Relaxed structures from a DFT study of these cases:
- a 2-atom Ni cluster on hydroxylated α-Al2O3(0001), with 15.3 bridging OH per nm²
- a single Ni adatom on hydroxylated α-Al2O3(0001), with 15.3 bridging OH per nm²
- a 3-atom Ni cluster on hydroxylated α-Al2O3(0001), with 15.3 bridging OH per nm²
- a 4-atom Ni cluster on hydroxylated α-Al2O3(0001), with 15.3 bridging OH per nm²
- a 5-atom Ni cluster on hydroxylated α-Al2O3(0001), with 15.3 bridging OH per nm²
- a 6-atom Ni cluster on hydroxylated α-Al2O3(0001), with 15.3 bridging OH per nm²

They can include metastable forms and reference structures, such as a clean host or a free molecule. Learned potentials proposed many of the starting structures, and made any amorphous part.

A slab (Al49H21Ni5O84, net moment 6 μB), relaxed in r2SCAN+rVV10 with the first 35 atoms held:
159
Lattice="12.5758 0 0 -6.2879 10.891 0 0 0 26" pbc="T T F"
Al 0.001 0 2
Al 8.085 1.556 2
Al 3.594 3.112 2
Al -0.897 4.668 2
Al 7.187 6.224 2
Al 2.696 7.78 2
Al -1.796 9.336 2
O 11.002 0.59 2.137
O 1.299 1.069 2.137
O 3.871 1.453 2.137
O 6.511 2.146 2.137
O 9.383 2.625 2.137
O -0.621 3.009 2.137
O 2.019 3.702 2.137
O 4.892 4.181 2.137
O 7.464 4.565 2.137
O -2.472 5.258 2.137
O 0.401 5.737 2.137
O 2.972 6.121 2.137
O 5.612 6.814 2.137
O -4.091 7.293 2.137
O -1.519 7.677 2.137
O 1.121 8.369 2.137
O 3.994 8.848 2.137
O 6.565 9.233 2.137
O -3.37 9.925 2.137
O -0.498 10.404 2.137
O 2.074 10.788 2.137
Al 5.39 1.038 3.002
Al 0.899 2.594 3.002
Al 8.984 4.149 3.002
Al 4.492 5.705 3.002
Al 0.001 7.261 3.002
Al -4.49 8.817 3.002
Al 3.594 10.373 3.002
Al 2.695 0.519 3.282
Al 10.78 2.073 3.281
Al 6.29 3.63 3.282
Al 1.798 5.187 3.278
Al -2.695 6.744 3.279
Al 5.39 8.299 3.283
Al 0.899 9.855 3.282
O 4.276 0.067 4.281
O 6.788 0.559 4.281
O 9.598 0.933 4.278
O -0.214 1.62 4.277
O 2.298 2.116 4.28
O 5.107 2.49 4.28
O 7.869 3.178 4.282
O 10.379 3.674 4.277
O 0.619 4.044 4.276
O 3.38 4.733 4.28
O 5.891 5.225 4.281
O 8.699 5.601 4.281
O -1.117 6.29 4.273
O 1.4 6.782 4.276
O 4.207 7.154 4.28
O 6.97 7.844 4.28
O -3.092 8.338 4.279
O -0.287 8.711 4.28
O 2.48 9.4 4.278
O 4.992 9.893 4.279
O -4.775 10.267 4.279
Al 3.597 3.111 5.145
Al -0.896 4.667 5.132
Al 0 -0.001 5.156
Al 8.089 1.554 5.156
Al 7.186 6.223 5.152
Al 2.696 7.78 5.155
Al -1.8 9.336 5.154
Al 5.391 1.036 5.615
Al 0.899 2.589 5.614
Al 8.981 4.149 5.615
Al 4.492 5.706 5.61
Al -0.002 7.268 5.601
Al -4.497 8.823 5.611
Al 3.592 10.37 5.615
O -0.635 3.226 6.44
O 0.199 5.628 6.441
O 8.362 0.12 6.464
O 11.185 0.475 6.467
O 1.118 0.96 6.463
O 3.865 1.673 6.459
O 6.697 2.034 6.468
O 9.197 2.52 6.468
O 2.218 3.599 6.468
O 4.707 4.078 6.48
O 7.466 4.791 6.47
O -2.289 5.158 6.476
O 2.971 6.33 6.469
O 5.797 6.7 6.469
O 8.294 7.189 6.464
O -1.521 7.888 6.473
O 1.309 8.259 6.454
O 3.808 8.735 6.468
O 6.564 9.455 6.467
O -3.185 9.811 6.468
O -0.682 10.292 6.465
Al 2.694 0.511 7.405
Al 10.778 2.066 7.402
Al 6.302 3.626 7.398
Al 1.773 5.192 7.366
Al -2.716 6.751 7.374
Al 5.391 8.296 7.399
Al 0.907 9.85 7.392
Al 12.553 0.019 7.728
Al 8.066 1.57 7.731
Al 3.59 3.105 7.705
Al -0.908 4.649 7.684
Al 7.164 6.243 7.725
Al 2.674 7.793 7.731
Al -1.809 9.361 7.728
O 0.636 4.203 8.508
O 1.517 6.661 8.534
H -0.491 6.848 8.527
O 6.935 0.438 8.604
O 9.603 1.106 8.578
O -0.432 1.536 8.618
O 2.437 2.02 8.582
O 5.121 2.65 8.566
O 7.664 3.095 8.629
O -2.043 3.571 8.593
O 6.042 5.111 8.614
H 3.975 5.299 8.603
O 8.72 5.785 8.581
O -1.244 6.222 8.643
O 4.214 7.306 8.57
O 6.765 7.762 8.626
O -2.939 8.22 8.594
O -0.271 8.865 8.56
O 2.27 9.313 8.625
O 5.133 9.775 8.601
O -4.773 10.439 8.579
O -2.223 10.871 8.627
H 4.81 0.603 8.668
H 0.31 2.162 8.678
H 8.425 3.698 8.667
O 3.231 4.661 8.669
H 7.506 8.39 8.652
H 3.023 9.928 8.664
H 7.29 0.167 9.453
H 9.789 1.354 9.484
H 2.674 1.834 9.495
H 5.303 2.823 9.489
H -1.711 3.38 9.483
H 0.743 4.348 9.468
H 6.401 4.836 9.461
H 8.816 6.051 9.498
H 1.568 6.446 9.486
H 4.355 7.532 9.49
H -2.656 8.019 9.489
H -0.079 9.049 9.48
H 5.479 9.518 9.459
H -4.614 10.696 9.488
Ni 2.727 4.599 10.572
Ni -1.066 5.838 10.57
Ni 0.923 5.501 11.62
Ni 1.383 3.273 11.781
Ni -0.827 4.026 11.842

A slab (Al49H21Ni5O84, net moment 6 μB), relaxed in r2SCAN+rVV10 with the first 35 atoms held:
159
Lattice="12.5758 0 0 -6.2879 10.891 0 0 0 26" pbc="T T F"
Al 0.001 0 2
Al 8.085 1.556 2
Al 3.594 3.112 2
Al -0.897 4.668 2
Al 7.187 6.224 2
Al 2.696 7.78 2
Al -1.796 9.336 2
O 11.002 0.59 2.137
O 1.299 1.069 2.137
O 3.871 1.453 2.137
O 6.511 2.146 2.137
O 9.383 2.625 2.137
O -0.621 3.009 2.137
O 2.019 3.702 2.137
O 4.892 4.181 2.137
O 7.464 4.565 2.137
O -2.472 5.258 2.137
O 0.401 5.737 2.137
O 2.972 6.121 2.137
O 5.612 6.814 2.137
O -4.091 7.293 2.137
O -1.519 7.677 2.137
O 1.121 8.369 2.137
O 3.994 8.848 2.137
O 6.565 9.233 2.137
O -3.37 9.925 2.137
O -0.498 10.404 2.137
O 2.074 10.788 2.137
Al 5.39 1.038 3.002
Al 0.899 2.594 3.002
Al 8.984 4.149 3.002
Al 4.492 5.705 3.002
Al 0.001 7.261 3.002
Al -4.49 8.817 3.002
Al 3.594 10.373 3.002
Al 2.696 0.52 3.281
Al 10.78 2.075 3.281
Al 6.288 3.628 3.279
Al 1.796 5.186 3.281
Al -2.691 6.743 3.278
Al 5.389 8.301 3.278
Al 0.899 9.855 3.281
O 4.276 0.066 4.282
O 6.788 0.56 4.278
O 9.597 0.933 4.28
O -0.216 1.621 4.281
O 2.296 2.114 4.282
O 5.105 2.491 4.282
O 7.868 3.178 4.281
O 10.381 3.671 4.278
O 0.616 4.043 4.281
O 3.377 4.733 4.282
O 5.887 5.228 4.277
O 8.7 5.601 4.273
O -1.113 6.289 4.28
O 1.4 6.78 4.278
O 4.207 7.155 4.283
O 6.972 7.847 4.276
O -3.09 8.341 4.277
O -0.281 8.711 4.278
O 2.479 9.401 4.281
O 4.993 9.893 4.28
O -4.775 10.267 4.281
Al 7.189 6.224 5.124
Al -0.001 0.002 5.157
Al 8.085 1.553 5.157
Al 3.59 3.11 5.159
Al -0.896 4.666 5.156
Al 2.689 7.779 5.154
Al -1.788 9.334 5.157
Al 5.386 1.034 5.614
Al 0.893 2.592 5.62
Al 8.986 4.146 5.609
Al 4.482 5.709 5.605
Al 0.001 7.26 5.615
Al -4.482 8.826 5.602
Al 3.586 10.377 5.613
O 7.456 4.79 6.449
O 8.359 0.124 6.467
O 11.185 0.473 6.471
O 1.111 0.957 6.472
O 3.871 1.678 6.47
O 6.689 2.035 6.467
O 9.191 2.52 6.468
O -0.631 3.228 6.462
O 2.204 3.588 6.478
O 4.698 4.087 6.474
O -2.289 5.149 6.463
O 0.212 5.627 6.465
O 2.968 6.334 6.474
O 5.81 6.72 6.461
O 8.317 7.19 6.452
O -1.514 7.902 6.464
O 1.312 8.254 6.467
O 3.806 8.735 6.46
O 6.57 9.449 6.466
O -3.181 9.813 6.467
O -0.677 10.297 6.468
Al 2.699 0.509 7.4
Al 10.774 2.07 7.403
Al 6.277 3.622 7.375
Al 1.777 5.177 7.406
Al -2.665 6.745 7.405
Al 5.381 8.315 7.358
Al 0.911 9.851 7.403
Al 12.553 0.019 7.738
Al 8.055 1.591 7.735
Al 3.566 3.116 7.738
Al -0.936 4.682 7.729
Al 7.242 6.242 7.661
Al 2.685 7.782 7.728
Al -1.805 9.355 7.731
H 5.209 5.728 8.467
O 6.934 0.45 8.608
O 9.589 1.11 8.581
O -0.434 1.533 8.635
O 2.438 1.974 8.606
O 5.113 2.701 8.584
O 7.633 3.142 8.609
O 10.506 3.555 8.598
O 0.589 4.198 8.565
O 6.022 5.188 8.572
O 8.722 5.762 8.552
O -1.313 6.212 8.622
O 1.547 6.667 8.604
O 4.261 7.273 8.557
O 6.845 7.792 8.616
O -2.951 8.229 8.592
H 7.586 8.437 8.561
O -0.267 8.88 8.573
O 2.288 9.305 8.624
O 5.126 9.758 8.579
O -4.771 10.412 8.572
O -2.216 10.872 8.63
H 4.823 0.597 8.672
H 0.313 2.157 8.667
H 8.392 3.75 8.656
O 3.075 4.583 8.667
H -0.557 6.822 8.652
H 3.035 9.927 8.659
H 3.654 5.209 9.105
H 7.279 0.203 9.47
H 9.757 1.349 9.492
H 2.795 1.726 9.463
H 5.285 2.949 9.501
H -1.737 3.316 9.466
H 0.793 4.387 9.48
H 8.78 5.939 9.501
H 1.796 6.474 9.512
H 4.413 7.466 9.507
H -2.672 7.959 9.472
H -0.108 9.111 9.488
H 5.335 9.508 9.488
H -4.601 10.642 9.487
Ni 6.326 5.039 10.485
Ni 6.622 7.399 10.556
Ni 5.029 6.425 11.845
Ni 7.326 6.005 12.271
Ni 5.756 4.398 12.567

A slab (Al49H21Ni5O84, net moment 6 μB), relaxed in r2SCAN+rVV10 with the first 35 atoms held:
159
Lattice="12.5758 0 0 -6.2879 10.891 0 0 0 26" pbc="T T F"
Al 0.001 0 2
Al 8.085 1.556 2
Al 3.594 3.112 2
Al -0.897 4.668 2
Al 7.187 6.224 2
Al 2.696 7.78 2
Al -1.796 9.336 2
O 11.002 0.59 2.137
O 1.299 1.069 2.137
O 3.871 1.453 2.137
O 6.511 2.146 2.137
O 9.383 2.625 2.137
O -0.621 3.009 2.137
O 2.019 3.702 2.137
O 4.892 4.181 2.137
O 7.464 4.565 2.137
O -2.472 5.258 2.137
O 0.401 5.737 2.137
O 2.972 6.121 2.137
O 5.612 6.814 2.137
O -4.091 7.293 2.137
O -1.519 7.677 2.137
O 1.121 8.369 2.137
O 3.994 8.848 2.137
O 6.565 9.233 2.137
O -3.37 9.925 2.137
O -0.498 10.404 2.137
O 2.074 10.788 2.137
Al 5.39 1.038 3.002
Al 0.899 2.594 3.002
Al 8.984 4.149 3.002
Al 4.492 5.705 3.002
Al 0.001 7.261 3.002
Al -4.49 8.817 3.002
Al 3.594 10.373 3.002
Al 2.696 0.519 3.279
Al 10.779 2.073 3.28
Al 6.29 3.63 3.281
Al 1.799 5.187 3.28
Al -2.696 6.743 3.278
Al 5.391 8.3 3.281
Al 0.9 9.856 3.282
O 4.277 0.066 4.277
O 6.79 0.558 4.279
O 9.597 0.933 4.281
O -0.216 1.624 4.281
O 2.298 2.116 4.276
O 5.109 2.488 4.277
O 7.87 3.177 4.283
O 10.382 3.67 4.277
O 0.616 4.047 4.279
O 3.376 4.734 4.285
O 5.889 5.226 4.277
O 8.701 5.599 4.279
O -1.112 6.288 4.277
O 1.401 6.784 4.283
O 4.205 7.154 4.284
O 6.968 7.846 4.277
O -3.093 8.338 4.274
O -0.281 8.71 4.282
O 2.476 9.401 4.285
O 4.99 9.896 4.278
O -4.776 10.269 4.275
Al 3.601 3.106 5.149
Al -0.9 4.667 5.135
Al 7.185 6.222 5.15
Al 0 -0.001 5.155
Al 8.086 1.554 5.159
Al 2.698 7.783 5.158
Al -1.799 9.336 5.15
Al 5.391 1.032 5.615
Al 0.898 2.585 5.606
Al 8.979 4.147 5.615
Al 4.492 5.705 5.613
Al 0.001 7.271 5.605
Al -4.497 8.824 5.605
Al 3.592 10.379 5.618
O 8.286 7.187 6.449
O 8.361 0.121 6.47
O 11.187 0.484 6.47
O 1.116 0.963 6.462
O 3.869 1.675 6.459
O 6.698 2.031 6.468
O 9.203 2.522 6.473
O -0.619 3.237 6.458
O 2.204 3.584 6.461
O 4.707 4.072 6.463
O 7.461 4.789 6.464
O -2.282 5.151 6.466
O 0.226 5.646 6.471
O 2.966 6.345 6.484
O 5.795 6.702 6.463
O -1.531 7.886 6.454
O 1.309 8.244 6.494
O 3.813 8.743 6.465
O 6.563 9.461 6.456
O -3.185 9.813 6.454
O -0.681 10.289 6.46
Al 2.699 0.513 7.394
Al 10.781 2.076 7.408
Al 6.293 3.624 7.394
Al 1.808 5.162 7.354
Al -2.737 6.75 7.364
Al 5.409 8.307 7.392
Al 0.9 9.855 7.407
Al -0.016 0.029 7.729
Al 8.063 1.572 7.739
Al 3.578 3.115 7.722
Al -0.893 4.666 7.688
Al 7.155 6.239 7.725
Al 2.707 7.821 7.736
Al -1.823 9.351 7.718
H -0.62 6.96 8.481
O -0.274 8.846 8.538
O 6.924 0.439 8.602
O 9.608 1.119 8.582
O -0.418 1.553 8.622
O 2.438 2.005 8.597
O 5.115 2.653 8.565
O 7.657 3.098 8.629
O -2.021 3.59 8.619
O 0.645 4.272 8.571
O 3.205 4.668 8.601
O 6.028 5.111 8.604
H 4.008 5.222 8.591
O 8.706 5.779 8.573
O -1.282 6.242 8.576
O 4.249 7.337 8.563
O 6.776 7.769 8.615
O -2.952 8.22 8.58
H 7.54 8.37 8.644
O 2.28 9.33 8.629
O 5.146 9.789 8.604
O -4.763 10.438 8.561
O -2.22 10.87 8.616
H 4.825 0.588 8.658
H 0.34 2.16 8.671
H 8.405 3.717 8.674
H 3.021 9.958 8.675
O 1.689 6.68 8.794
H 2.324 6.122 9.285
H 7.219 0.156 9.472
H 9.767 1.349 9.497
H 2.767 1.749 9.462
H 5.29 2.858 9.483
H -1.665 3.329 9.475
H 0.73 4.563 9.491
H 6.379 4.849 9.458
H 8.823 6.05 9.492
H 4.419 7.554 9.479
H -2.681 8.031 9.494
H -0.207 8.975 9.502
H 5.507 9.521 9.452
H -4.574 10.627 9.479
Ni -1.391 6.125 10.508
Ni 0.77 7.12 10.533
Ni -0.982 7.964 11.812
Ni 0.016 5.862 12.274
Ni -2.203 6.216 12.596

A slab (Al49H21Ni5O84, net moment 6 μB), relaxed in r2SCAN+rVV10 with the first 35 atoms held:
159
Lattice="12.5758 0 0 -6.2879 10.891 0 0 0 26" pbc="T T F"
Al 0.001 0 2
Al 8.085 1.556 2
Al 3.594 3.112 2
Al -0.897 4.668 2
Al 7.187 6.224 2
Al 2.696 7.78 2
Al -1.796 9.336 2
O 11.002 0.59 2.137
O 1.299 1.069 2.137
O 3.871 1.453 2.137
O 6.511 2.146 2.137
O 9.383 2.625 2.137
O -0.621 3.009 2.137
O 2.019 3.702 2.137
O 4.892 4.181 2.137
O 7.464 4.565 2.137
O -2.472 5.258 2.137
O 0.401 5.737 2.137
O 2.972 6.121 2.137
O 5.612 6.814 2.137
O -4.091 7.293 2.137
O -1.519 7.677 2.137
O 1.121 8.369 2.137
O 3.994 8.848 2.137
O 6.565 9.233 2.137
O -3.37 9.925 2.137
O -0.498 10.404 2.137
O 2.074 10.788 2.137
Al 5.39 1.038 3.002
Al 0.899 2.594 3.002
Al 8.984 4.149 3.002
Al 4.492 5.705 3.002
Al 0.001 7.261 3.002
Al -4.49 8.817 3.002
Al 3.594 10.373 3.002
Al 2.696 0.52 3.281
Al 10.781 2.077 3.282
Al 6.289 3.631 3.28
Al 1.797 5.185 3.28
Al -2.694 6.742 3.281
Al 5.392 8.298 3.28
Al 0.897 9.854 3.279
O 4.274 0.066 4.277
O 6.791 0.558 4.276
O 9.6 0.931 4.283
O -0.219 1.62 4.285
O 2.296 2.116 4.278
O 5.105 2.489 4.275
O 7.871 3.178 4.278
O 10.383 3.67 4.279
O 0.614 4.044 4.28
O 3.378 4.734 4.281
O 5.891 5.228 4.276
O 8.701 5.6 4.278
O -1.113 6.288 4.282
O 1.399 6.781 4.276
O 4.208 7.159 4.279
O 6.969 7.846 4.283
O -3.094 8.338 4.277
O -0.283 8.711 4.278
O 2.481 9.402 4.279
O 4.992 9.897 4.284
O -4.776 10.267 4.28
Al 8.084 1.558 5.147
Al 2.692 7.779 5.136
Al 0.005 0.001 5.152
Al 3.594 3.111 5.155
Al -0.897 4.666 5.157
Al 7.192 6.22 5.151
Al -1.798 9.333 5.152
Al 5.384 1.043 5.606
Al 0.9 2.599 5.615
Al 8.983 4.148 5.615
Al 4.492 5.698 5.609
Al -0.006 7.258 5.615
Al -4.491 8.816 5.614
Al 3.594 10.38 5.606
O -0.695 10.298 6.45
O 8.36 0.107 6.468
O 11.181 0.471 6.501
O 1.118 0.964 6.462
O 3.869 1.68 6.456
O 6.698 2.034 6.451
O 9.202 2.512 6.465
O -0.62 3.233 6.468
O 2.205 3.593 6.469
O 4.71 4.073 6.462
O 7.46 4.787 6.459
O -2.285 5.144 6.468
O 0.22 5.631 6.47
O 2.973 6.344 6.459
O 5.794 6.7 6.464
O 8.299 7.184 6.464
O -1.524 7.899 6.463
O 1.31 8.261 6.46
O 3.812 8.755 6.474
O 6.559 9.459 6.472
O -3.187 9.813 6.463
Al 2.716 0.524 7.395
Al 10.788 2.087 7.402
Al 6.292 3.627 7.394
Al 1.799 5.179 7.407
Al -2.693 6.738 7.397
Al 5.397 8.283 7.367
Al 0.853 9.856 7.369
Al 0.019 0.038 7.719
Al 8.053 1.565 7.71
Al 3.579 3.136 7.729
Al -0.916 4.693 7.734
Al 7.167 6.235 7.725
Al 2.688 7.764 7.689
Al -1.826 9.349 7.73
H 2.992 9.995 8.466
O 6.932 0.438 8.58
O 9.606 1.112 8.601
O -0.415 1.542 8.631
O 2.45 2.006 8.602
O 5.12 2.655 8.559
O 7.666 3.089 8.612
O -2.045 3.557 8.609
H 8.411 3.712 8.648
O 0.623 4.221 8.58
O 3.174 4.658 8.623
O 6.031 5.116 8.596
O 8.704 5.764 8.566
O -1.326 6.212 8.627
O 1.558 6.686 8.608
O 4.223 7.379 8.579
O 6.78 7.781 8.604
O -2.956 8.222 8.605
H 7.567 8.356 8.611
O -0.277 8.884 8.566
O 2.288 9.331 8.585
O -4.741 10.443 8.562
O -2.209 10.879 8.616
H 4.844 0.587 8.65
H 0.329 2.165 8.69
H 3.928 5.268 8.674
H -0.583 6.837 8.671
O 5.242 9.8 8.723
H 5.797 9.312 9.357
H 7.205 0.232 9.492
H 9.549 1.499 9.493
H 2.804 1.738 9.454
H 5.311 2.838 9.478
H -1.712 3.289 9.47
H 0.788 4.458 9.492
H 6.355 4.864 9.464
H 8.88 5.973 9.483
H 1.89 6.448 9.479
H 4.318 7.674 9.495
H -2.606 7.965 9.462
H -0.103 9.116 9.488
H -4.581 10.655 9.482
Ni 4.25 10.607 10.318
Ni 2.33 9.323 10.538
Ni 8.808 0.302 11.826
Ni 3.994 9.424 12.218
Ni 1.731 9.22 12.67

A slab (Al49H21Ni5O84, net moment 6 μB), relaxed in r2SCAN+rVV10 with the first 35 atoms held:
159
Lattice="12.5758 0 0 -6.2879 10.891 0 0 0 26" pbc="T T F"
Al 0.001 0 2
Al 8.085 1.556 2
Al 3.594 3.112 2
Al -0.897 4.668 2
Al 7.187 6.224 2
Al 2.696 7.78 2
Al -1.796 9.336 2
O 11.002 0.59 2.137
O 1.299 1.069 2.137
O 3.871 1.453 2.137
O 6.511 2.146 2.137
O 9.383 2.625 2.137
O -0.621 3.009 2.137
O 2.019 3.702 2.137
O 4.892 4.181 2.137
O 7.464 4.565 2.137
O -2.472 5.258 2.137
O 0.401 5.737 2.137
O 2.972 6.121 2.137
O 5.612 6.814 2.137
O -4.091 7.293 2.137
O -1.519 7.677 2.137
O 1.121 8.369 2.137
O 3.994 8.848 2.137
O 6.565 9.233 2.137
O -3.37 9.925 2.137
O -0.498 10.404 2.137
O 2.074 10.788 2.137
Al 5.39 1.038 3.002
Al 0.899 2.594 3.002
Al 8.984 4.149 3.002
Al 4.492 5.705 3.002
Al 0.001 7.261 3.002
Al -4.49 8.817 3.002
Al 3.594 10.373 3.002
Al 2.695 0.519 3.279
Al 10.778 2.073 3.281
Al 6.29 3.631 3.283
Al 1.798 5.188 3.281
Al -2.696 6.742 3.279
Al 5.39 8.299 3.283
Al 0.901 9.855 3.28
O 4.274 0.067 4.271
O 6.789 0.56 4.275
O 9.598 0.934 4.278
O -0.214 1.623 4.282
O 2.299 2.115 4.281
O 5.104 2.488 4.281
O 7.871 3.178 4.281
O 10.383 3.669 4.277
O 0.616 4.046 4.281
O 3.374 4.733 4.287
O 5.89 5.225 4.278
O 8.7 5.6 4.279
O -1.111 6.285 4.277
O 1.401 6.781 4.282
O 4.205 7.152 4.285
O 6.968 7.846 4.277
O -3.093 8.342 4.274
O -0.279 8.71 4.277
O 2.478 9.399 4.283
O 4.992 9.895 4.278
O -4.775 10.27 4.279
Al -0.901 4.665 5.138
Al -1.792 9.339 5.134
Al 8.088 1.554 5.157
Al 3.597 3.11 5.155
Al 7.185 6.223 5.152
Al 2.697 7.781 5.162
Al 6.286 10.889 5.154
Al 5.393 1.04 5.609
Al 0.898 2.589 5.608
Al 8.977 4.144 5.615
Al 4.49 5.704 5.618
Al 0.004 7.262 5.603
Al -4.495 8.824 5.609
Al 3.593 10.374 5.616
O 8.288 7.188 6.449
O -1.535 7.881 6.435
O -0.693 10.295 6.444
O 8.359 0.123 6.455
O 11.189 0.48 6.469
O 1.115 0.964 6.466
O 3.871 1.662 6.478
O 6.7 2.038 6.458
O 9.203 2.52 6.472
O -0.618 3.233 6.463
O 2.204 3.583 6.472
O 4.706 4.067 6.468
O 7.464 4.79 6.468
O -2.285 5.144 6.467
O 0.225 5.64 6.478
O 2.965 6.34 6.493
O 5.794 6.7 6.466
O 1.311 8.239 6.48
O 3.816 8.739 6.463
O 6.567 9.461 6.462
O -3.182 9.829 6.465
Al 2.683 0.518 7.389
Al 10.778 2.069 7.403
Al 6.297 3.624 7.397
Al 1.808 5.168 7.378
Al -2.734 6.743 7.37
Al 5.403 8.302 7.398
Al 0.906 9.857 7.386
Al 12.56 0.022 7.73
Al 8.062 1.57 7.739
Al 3.583 3.122 7.733
Al -0.901 4.661 7.693
Al 7.157 6.238 7.728
Al 2.696 7.812 7.746
Al -1.81 9.323 7.682
H -0.609 6.924 8.488
O -0.26 8.849 8.491
O 6.903 0.443 8.555
H 4.897 0.584 8.589
O 9.608 1.108 8.569
O -0.417 1.548 8.623
O 2.455 1.991 8.602
O 5.12 2.65 8.567
O 7.657 3.094 8.628
O -2.027 3.576 8.62
O 0.635 4.256 8.583
O 3.187 4.661 8.618
O 6.027 5.109 8.601
H 3.972 5.239 8.625
O 8.705 5.785 8.586
O -1.291 6.226 8.578
O 4.239 7.334 8.573
O 6.774 7.766 8.617
O -2.948 8.224 8.557
H 7.537 8.367 8.648
O 2.276 9.337 8.602
O 5.149 9.786 8.606
O -4.75 10.445 8.568
H 0.337 2.159 8.664
H 8.405 3.711 8.687
H 3.007 9.971 8.678
O -2.147 10.854 8.685
O 1.64 6.699 8.802
H 2.235 6.218 9.397
H -0.22 9.155 9.436
H 7.02 0.192 9.487
H 9.757 1.286 9.498
H 2.745 1.765 9.49
H 5.312 2.817 9.49
H -1.661 3.282 9.46
H 0.756 4.563 9.487
H 6.364 4.852 9.463
H 8.828 6.129 9.477
H 4.401 7.564 9.489
H -2.677 8.09 9.492
H 5.492 9.523 9.463
H -4.603 10.629 9.498
Ni -1.184 6.259 10.561
Ni 0.631 7.62 10.556
Ni -1.817 10.29 10.681
Ni 0.225 9.737 11.546
Ni -1.434 8.237 11.583

A slab (Al49H21Ni5O84, net moment 6 μB), relaxed in r2SCAN+rVV10 with the first 35 atoms held:
159
Lattice="12.5758 0 0 -6.2879 10.891 0 0 0 26" pbc="T T F"
Al 0.001 0 2
Al 8.085 1.556 2
Al 3.594 3.112 2
Al -0.897 4.668 2
Al 7.187 6.224 2
Al 2.696 7.78 2
Al -1.796 9.336 2
O 11.002 0.59 2.137
O 1.299 1.069 2.137
O 3.871 1.453 2.137
O 6.511 2.146 2.137
O 9.383 2.625 2.137
O -0.621 3.009 2.137
O 2.019 3.702 2.137
O 4.892 4.181 2.137
O 7.464 4.565 2.137
O -2.472 5.258 2.137
O 0.401 5.737 2.137
O 2.972 6.121 2.137
O 5.612 6.814 2.137
O -4.091 7.293 2.137
O -1.519 7.677 2.137
O 1.121 8.369 2.137
O 3.994 8.848 2.137
O 6.565 9.233 2.137
O -3.37 9.925 2.137
O -0.498 10.404 2.137
O 2.074 10.788 2.137
Al 5.39 1.038 3.002
Al 0.899 2.594 3.002
Al 8.984 4.149 3.002
Al 4.492 5.705 3.002
Al 0.001 7.261 3.002
Al -4.49 8.817 3.002
Al 3.594 10.373 3.002
Al 2.695 0.52 3.28
Al 10.779 2.074 3.282
Al 6.289 3.631 3.283
Al 1.799 5.187 3.281
Al -2.695 6.742 3.279
Al 5.39 8.299 3.282
Al 0.901 9.855 3.28
O 4.276 0.067 4.276
O 6.788 0.558 4.28
O 9.597 0.934 4.28
O -0.216 1.623 4.281
O 2.299 2.114 4.281
O 5.105 2.486 4.282
O 7.87 3.177 4.284
O 10.382 3.673 4.282
O 0.616 4.044 4.28
O 3.378 4.732 4.281
O 5.891 5.224 4.279
O 8.701 5.599 4.281
O -1.114 6.286 4.279
O 1.398 6.779 4.278
O 4.207 7.154 4.278
O 6.969 7.847 4.278
O -3.093 8.342 4.276
O -0.283 8.711 4.273
O 2.481 9.401 4.278
O 4.992 9.895 4.277
O -4.775 10.27 4.28
Al -0.896 4.668 5.146
Al -1.793 9.337 5.135
Al 12.572 0 5.151
Al 8.087 1.553 5.159
Al 3.595 3.112 5.155
Al 7.185 6.224 5.15
Al 2.698 7.779 5.153
Al 5.392 1.038 5.611
Al 0.898 2.597 5.611
Al 8.979 4.147 5.617
Al 4.488 5.704 5.617
Al 0.007 7.259 5.604
Al -4.496 8.824 5.611
Al 3.588 10.37 5.616
O 8.289 7.185 6.447
O -1.527 7.884 6.443
O 1.311 8.26 6.45
O 8.358 0.121 6.467
O 11.185 0.476 6.468
O 1.108 0.966 6.464
O 3.872 1.663 6.479
O 6.696 2.033 6.469
O 9.199 2.519 6.473
O -0.627 3.229 6.465
O 2.207 3.586 6.47
O 4.709 4.069 6.468
O 7.467 4.788 6.472
O -2.289 5.15 6.488
O 0.209 5.626 6.47
O 2.968 6.34 6.466
O 5.796 6.698 6.467
O 3.813 8.74 6.464
O 6.567 9.459 6.467
O -3.181 9.833 6.465
O -0.689 10.293 6.463
Al 2.676 0.525 7.377
Al 10.774 2.067 7.398
Al 6.296 3.626 7.4
Al 1.809 5.183 7.407
Al -2.725 6.751 7.371
Al 5.393 8.293 7.398
Al 0.908 9.844 7.404
Al 12.55 0.015 7.723
Al 8.059 1.566 7.738
Al 3.582 3.135 7.729
Al -0.906 4.66 7.707
Al 7.161 6.237 7.723
Al 2.681 7.799 7.723
Al -1.797 9.321 7.685
H -0.496 6.858 8.515
O -2.966 8.236 8.526
O -0.269 8.859 8.529
O 6.907 0.44 8.584
H 4.901 0.594 8.594
O 9.605 1.103 8.571
O -0.423 1.541 8.623
O 2.451 1.994 8.599
H 0.325 2.161 8.645
O 5.117 2.647 8.573
O 7.66 3.089 8.634
O -2.037 3.572 8.625
O 0.624 4.21 8.575
O 3.166 4.647 8.63
O 6.042 5.106 8.61
O 8.714 5.802 8.601
O -1.253 6.238 8.627
O 1.521 6.679 8.565
O 4.216 7.319 8.567
O 6.767 7.762 8.619
H 7.523 8.373 8.648
O 2.273 9.314 8.618
O 5.143 9.778 8.61
O -4.759 10.453 8.582
H 8.414 3.7 8.687
H 3.903 5.278 8.68
H 3.018 9.935 8.67
O -2.155 10.872 8.666
H 7.114 0.173 9.486
H 9.763 1.301 9.494
H 2.751 1.785 9.487
H 5.292 2.869 9.487
H -1.665 3.272 9.459
H 0.813 4.427 9.489
H 6.407 4.844 9.459
H 8.781 6.183 9.485
H 1.677 6.535 9.502
H 4.367 7.542 9.486
H -2.761 8.104 9.483
H -0.147 8.958 9.486
H 5.501 9.504 9.458
H -4.682 10.731 9.498
Ni -1.453 6.431 10.571
Ni -2.132 10.349 10.572
Ni -2.141 8.329 11.607
Ni -0.025 7.526 11.894
Ni -0.437 9.823 11.92
